Relaxed crystal structures

HfZrSnO5 (R-3m), relaxed in r2SCAN+rVV10:
{"group": "R-3m", "cell": {"a": 3.493, "c": 61.441}, "sites": [["Hf", "6c", 0, 0, 0.1911], ["Zr", "6c", 0, 0, 0.4272], ["Sn", "6c", 0, 0, 0.0349], ["O", "6c", 0, 0, 0.0805], ["O", "6c", 0, 0, 0.1547], ["O", "6c", 0, 0, 0.2267], ["O", "6c", 0, 0, 0.2847], ["O", "6c", 0, 0, 0.463]]}

HfZrSnO5 (P21/c), relaxed in r2SCAN+rVV10:
{"group": "P2_1/c", "cell": {"a": 15.115, "b": 5.214, "c": 5.302, "beta": 96.18}, "sites": [["Hf", "4e", 0.0744, 0.9596, 0.7795], ["Zr", "4e", 0.2599, 0.0375, 0.1679], ["Sn", "4e", 0.4135, 0.9724, 0.7218], ["O", "4e", 0.0178, 0.2419, 0.5179], ["O", "4e", 0.143, 0.6664, 0.6337], ["O", "4e", 0.1905, 0.3374, 0.3101], ["O", "4e", 0.3222, 0.7521, 0.4313], ["O", "4e", 0.3513, 0.2448, 0.461]]}

HfZrSnO5 (P21/c), relaxed in r2SCAN+rVV10:
{"group": "P2_1/c", "cell": {"a": 10.788, "b": 5.292, "c": 7.513, "beta": 89.93}, "sites": [["Hf", "4e", 0.0662, 0.2535, 0.0963], ["Zr", "4e", 0.4307, 0.254, 0.0992], ["Sn", "4e", 0.2494, 0.7286, 0.7946], ["O", "4e", 0.2469, 0.1254, 0.1311], ["O", "4e", 0.0351, 0.4223, 0.3439], ["O", "4e", 0.4637, 0.425, 0.3457], ["O", "4e", 0.1103, 0.5644, 0.9515], ["O", "4e", 0.3895, 0.5601, 0.9468]]}

HfZrSnO5 (Pnma), relaxed in r2SCAN+rVV10:
{"group": "Pnma", "cell": {"a": 10.423, "b": 3.4, "c": 11.843}, "sites": [["Hf", "4c", 0.1455, 0.25, 0.1401], ["Zr", "4c", 0.1267, 0.25, 0.8043], ["Sn", "4c", 0.1384, 0.25, 0.465], ["O", "4c", -0.0435, 0.25, 0.9036], ["O", "4c", 0.2125, 0.25, 0.6385], ["O", "4c", 0.2333, 0.25, 0.2986], ["O", "4c", -0.0218, 0.25, 0.2432], ["O", "4c", 0.2208, 0.25, 0.9675]]}

HfZrSnO5 (P21/c), relaxed in r2SCAN+rVV10:
{"group": "P2_1/c", "cell": {"a": 15.923, "b": 5.231, "c": 5.28, "beta": 97.4}, "sites": [["Hf", "4e", 0.0876, 0.0403, 0.2004], ["Zr", "4e", 0.2296, 0.9605, 0.7715], ["Sn", "4e", 0.4043, 0.0322, 0.1818], ["O", "4e", 0.0236, 0.3407, 0.3361], ["O", "4e", 0.1404, 0.757, 0.4652], ["O", "4e", 0.1753, 0.2385, 0.5044], ["O", "4e", 0.2885, 0.6463, 0.6509], ["O", "4e", 0.3495, 0.3599, 0.3121]]}

HfZrSnO5 (P21/c), relaxed in r2SCAN+rVV10:
{"group": "P2_1/c", "cell": {"a": 30.17, "b": 5.224, "c": 5.294, "beta": 96.2}, "sites": [["Zr", "4e", 0.0377, 0.9587, 0.779], ["Zr", "4e", 0.1312, 0.0413, 0.1709], ["Hf", "4e", 0.2062, 0.9594, 0.7293], ["Hf", "4e", 0.2985, 0.038, 0.1159], ["Sn", "4e", 0.375, 0.9733, 0.6709], ["Sn", "4e", 0.4609, 0.0128, 0.2258], ["O", "4e", 0.0088, 0.2417, 0.5171], ["O", "4e", 0.072, 0.6577, 0.6419], ["O", "4e", 0.097, 0.3426, 0.3074], ["O", "4e", 0.1602, 0.7583, 0.4322], ["O", "4e", 0.1778, 0.2419, 0.4676], ["O", "4e", 0.2407, 0.6663, 0.5843], ["O", "4e", 0.264, 0.335, 0.2623], ["O", "4e", 0.3292, 0.752, 0.3807], ["O", "4e", 0.3437, 0.2438, 0.4096], ["O", "4e", 0.504, 0.2501, 0.5025]]}

HfZrSnO5 (Cmc21), relaxed in r2SCAN+rVV10:
{"group": "Cmc2_1", "cell": {"a": 3.94, "b": 11.089, "c": 11.105}, "sites": [["Sn", "4a", 0, 0.1647, 0.265], ["Hf", "4a", 0, 0.136, 0.5817], ["Zr", "4a", 0, 0.1366, 0.9488], ["O", "4a", 0, 0.825, 0.2648], ["O", "4a", 0, 0.0422, 0.1194], ["O", "4a", 0, 0.043, 0.4127], ["O", "4a", 0, 0.3116, 0.0615], ["O", "4a", 0, 0.3082, 0.4722]]}
